Relaxed structures: ZnGa4As4S

In ZnGa4As4S, every Ga atom was replaced by Al, Sc or In. Each began in the structure of ZnGa4As4S, and the atoms and the lattice relaxed within its symmetry.

ZnGa4As4S (R3m), relaxed in GAM (VASP):
{"group": "R3m", "cell": {"a": 4.088, "c": 49.913}, "sites": [["As", "3a", 0, 0, 0.0495], ["As", "3a", 0, 0, 0.2525], ["As", "3a", 0, 0, 0.4504], ["As", "3a", 0, 0, 0.8514], ["Ga", "3a", 0, 0, 0.2017], ["Ga", "3a", 0, 0, 0.3997], ["Ga", "3a", 0, 0, 0.6024], ["Ga", "3a", 0, 0, 0.8005], ["S", "3a", 0, 0, 0.6496], ["Zn", "3a", 0, 0, 0]]}

ZnGa4As4S (R3m), relaxed in r2SCAN+rVV10 (our DFT code):
{"group": "R3m", "cell": {"a": 3.963, "c": 48.422}, "sites": [["As", "3a", 0, 0, 0.0495], ["As", "3a", 0, 0, 0.2523], ["As", "3a", 0, 0, 0.4505], ["As", "3a", 0, 0, 0.8514], ["Ga", "3a", 0, 0, 0.2015], ["Ga", "3a", 0, 0, 0.3997], ["Ga", "3a", 0, 0, 0.6022], ["Ga", "3a", 0, 0, 0.8006], ["S", "3a", 0, 0, 0.65], ["Zn", "3a", 0, 0, 0]]}

ZnGa4As4S (R3m), relaxed in LDA (CP2K):
{"group": "R3m", "cell": {"a": 3.941, "c": 48.127}, "sites": [["As", "3a", 0, 0, 0.1486], ["As", "3a", 0, 0, 0.5497], ["As", "3a", 0, 0, 0.7475], ["As", "3a", 0, 0, 0.9507], ["Ga", "3a", 0, 0, 0.1995], ["Ga", "3a", 0, 0, 0.3975], ["Ga", "3a", 0, 0, 0.6005], ["Ga", "3a", 0, 0, 0.7984], ["S", "3a", 0, 0, 0.3496], ["Zn", "3a", 0, 0, 0.0003]]}

ZnAl4As4S (R3m), relaxed in r2SCAN (our DFT code):
{"group": "R3m", "cell": {"a": 3.987, "c": 48.568}, "sites": [["Al", "3a", 0, 0, 0.2017], ["Al", "3a", 0, 0, 0.3995], ["Al", "3a", 0, 0, 0.6026], ["Al", "3a", 0, 0, 0.8006], ["As", "3a", 0, 0, 0.0495], ["As", "3a", 0, 0, 0.2525], ["As", "3a", 0, 0, 0.4504], ["As", "3a", 0, 0, 0.8514], ["S", "3a", 0, 0, 0.6496], ["Zn", "3a", 0, 0, 0.0001]]}

ZnAl4As4S (R3m), relaxed in GAM (VASP):
{"group": "R3m", "cell": {"a": 4.054, "c": 49.402}, "sites": [["Al", "3a", 0, 0, 0.1992], ["Al", "3a", 0, 0, 0.3976], ["Al", "3a", 0, 0, 0.6002], ["Al", "3a", 0, 0, 0.7983], ["As", "3a", 0, 0, 0.1484], ["As", "3a", 0, 0, 0.5494], ["As", "3a", 0, 0, 0.7476], ["As", "3a", 0, 0, 0.9502], ["S", "3a", 0, 0, 0.3514], ["Zn", "3a", 0, 0, 0.9999]]}

ZnAl4As4S (R3m), relaxed in r2SCAN+rVV10 (our DFT code):
{"group": "R3m", "cell": {"a": 3.976, "c": 48.438}, "sites": [["Al", "3a", 0, 0, 0.2017], ["Al", "3a", 0, 0, 0.3994], ["Al", "3a", 0, 0, 0.6026], ["Al", "3a", 0, 0, 0.8006], ["As", "3a", 0, 0, 0.0494], ["As", "3a", 0, 0, 0.2526], ["As", "3a", 0, 0, 0.4503], ["As", "3a", 0, 0, 0.8514], ["S", "3a", 0, 0, 0.6497], ["Zn", "3a", 0, 0, 0]]}

ZnAl4As4S (R3m), relaxed in LDA (CP2K):
{"group": "R3m", "cell": {"a": 3.948, "c": 48.073}, "sites": [["Al", "3a", 0, 0, 0.2018], ["Al", "3a", 0, 0, 0.3993], ["Al", "3a", 0, 0, 0.6029], ["Al", "3a", 0, 0, 0.8005], ["As", "3a", 0, 0, 0.0492], ["As", "3a", 0, 0, 0.2528], ["As", "3a", 0, 0, 0.4502], ["As", "3a", 0, 0, 0.8515], ["S", "3a", 0, 0, 0.65], ["Zn", "3a", 0, 0, 0.9997]]}

ZnSc4As4S (R3m), relaxed in r2SCAN+rVV10 (our DFT code):
{"group": "R3m", "cell": {"a": 4.182, "c": 52.238}, "sites": [["As", "3a", 0, 0, 0.1491], ["As", "3a", 0, 0, 0.5516], ["As", "3a", 0, 0, 0.7465], ["As", "3a", 0, 0, 0.954], ["S", "3a", 0, 0, 0.3475], ["Sc", "3a", 0, 0, 0.1997], ["Sc", "3a", 0, 0, 0.3946], ["Sc", "3a", 0, 0, 0.6023], ["Sc", "3a", 0, 0, 0.7971], ["Zn", "3a", 0, 0, 0.9998]]}

ZnSc4As4S (R3m), relaxed in LDA (CP2K):
{"group": "R3m", "cell": {"a": 4.099, "c": 51.92}, "sites": [["As", "3a", 0, 0, 0.0456], ["As", "3a", 0, 0, 0.2534], ["As", "3a", 0, 0, 0.4481], ["As", "3a", 0, 0, 0.8508], ["S", "3a", 0, 0, 0.6526], ["Sc", "3a", 0, 0, 0.2033], ["Sc", "3a", 0, 0, 0.3979], ["Sc", "3a", 0, 0, 0.6058], ["Sc", "3a", 0, 0, 0.8006], ["Zn", "3a", 0, 0, 0.9997]]}

ZnIn4As4S (R3m), relaxed in GAM (VASP):
{"group": "R3m", "cell": {"a": 4.369, "c": 52.94}, "sites": [["As", "3a", 0, 0, 0.1486], ["As", "3a", 0, 0, 0.551], ["As", "3a", 0, 0, 0.7462], ["As", "3a", 0, 0, 0.953], ["In", "3a", 0, 0, 0.2002], ["In", "3a", 0, 0, 0.3957], ["In", "3a", 0, 0, 0.6026], ["In", "3a", 0, 0, 0.7977], ["S", "3a", 0, 0, 0.3476], ["Zn", "3a", 0, 0, 0.9996]]}

ZnIn4As4S (R3m), relaxed in r2SCAN+rVV10 (our DFT code):
{"group": "R3m", "cell": {"a": 4.232, "c": 51.37}, "sites": [["As", "3a", 0, 0, 0.0468], ["As", "3a", 0, 0, 0.2537], ["As", "3a", 0, 0, 0.4489], ["As", "3a", 0, 0, 0.8513], ["In", "3a", 0, 0, 0.2022], ["In", "3a", 0, 0, 0.3975], ["In", "3a", 0, 0, 0.6043], ["In", "3a", 0, 0, 0.7998], ["S", "3a", 0, 0, 0.6532], ["Zn", "3a", 0, 0, 0.0001]]}

ZnIn4As4S (R3m), relaxed in LDA (CP2K):
{"group": "R3m", "cell": {"a": 4.201, "c": 51.035}, "sites": [["As", "3a", 0, 0, 0.0465], ["As", "3a", 0, 0, 0.2538], ["As", "3a", 0, 0, 0.4488], ["As", "3a", 0, 0, 0.8513], ["In", "3a", 0, 0, 0.2024], ["In", "3a", 0, 0, 0.3974], ["In", "3a", 0, 0, 0.6046], ["In", "3a", 0, 0, 0.7999], ["S", "3a", 0, 0, 0.6535], ["Zn", "3a", 0, 0, 0.9997]]}

ZnAl4As4S (R3m), held on the lattice of ZnGa4As4S, relaxed in r2SCAN (our DFT code):
{"group": "R3m", "cell": {"a": 3.977, "c": 48.604}, "sites": [["Al", "3a", 0, 0, 0.1994], ["Al", "3a", 0, 0, 0.3974], ["Al", "3a", 0, 0, 0.6005], ["Al", "3a", 0, 0, 0.7983], ["As", "3a", 0, 0, 0.1486], ["As", "3a", 0, 0, 0.5497], ["As", "3a", 0, 0, 0.7475], ["As", "3a", 0, 0, 0.9506], ["S", "3a", 0, 0, 0.3504], ["Zn", "3a", 0, 0, 0.9999]]}

ZnAl4As4S (R3m), held on the lattice of ZnGa4As4S, relaxed in PBEsol (our DFT code):
{"group": "R3m", "cell": {"a": 3.969, "c": 48.469}, "sites": [["Al", "3a", 0, 0, 0.2018], ["Al", "3a", 0, 0, 0.3993], ["Al", "3a", 0, 0, 0.6029], ["Al", "3a", 0, 0, 0.8006], ["As", "3a", 0, 0, 0.0491], ["As", "3a", 0, 0, 0.2527], ["As", "3a", 0, 0, 0.4502], ["As", "3a", 0, 0, 0.8514], ["S", "3a", 0, 0, 0.65], ["Zn", "3a", 0, 0, 0.9998]]}

ZnAl4As4S (R3m), held on the lattice of ZnGa4As4S, relaxed in GAM (VASP):
{"group": "R3m", "cell": {"a": 4.088, "c": 49.913}, "sites": [["Al", "3a", 0, 0, 0.1992], ["Al", "3a", 0, 0, 0.3976], ["Al", "3a", 0, 0, 0.6001], ["Al", "3a", 0, 0, 0.7983], ["As", "3a", 0, 0, 0.1485], ["As", "3a", 0, 0, 0.5494], ["As", "3a", 0, 0, 0.7476], ["As", "3a", 0, 0, 0.9501], ["S", "3a", 0, 0, 0.3516], ["Zn", "3a", 0, 0, 0.9998]]}

ZnAl4As4S (R3m), held on the lattice of ZnGa4As4S, relaxed in r2SCAN+rVV10 (our DFT code):
{"group": "R3m", "cell": {"a": 3.963, "c": 48.422}, "sites": [["Al", "3a", 0, 0, 0.1994], ["Al", "3a", 0, 0, 0.3973], ["Al", "3a", 0, 0, 0.6005], ["Al", "3a", 0, 0, 0.7983], ["As", "3a", 0, 0, 0.1486], ["As", "3a", 0, 0, 0.5497], ["As", "3a", 0, 0, 0.7475], ["As", "3a", 0, 0, 0.9506], ["S", "3a", 0, 0, 0.3503], ["Zn", "3a", 0, 0, 0]]}

ZnAl4As4S (R3m), held on the lattice of ZnGa4As4S, relaxed in LDA (CP2K):
{"group": "R3m", "cell": {"a": 3.941, "c": 48.127}, "sites": [["Al", "3a", 0, 0, 0.1994], ["Al", "3a", 0, 0, 0.3971], ["Al", "3a", 0, 0, 0.6007], ["Al", "3a", 0, 0, 0.7982], ["As", "3a", 0, 0, 0.1485], ["As", "3a", 0, 0, 0.5498], ["As", "3a", 0, 0, 0.7473], ["As", "3a", 0, 0, 0.9508], ["S", "3a", 0, 0, 0.35], ["Zn", "3a", 0, 0, 0.0003]]}
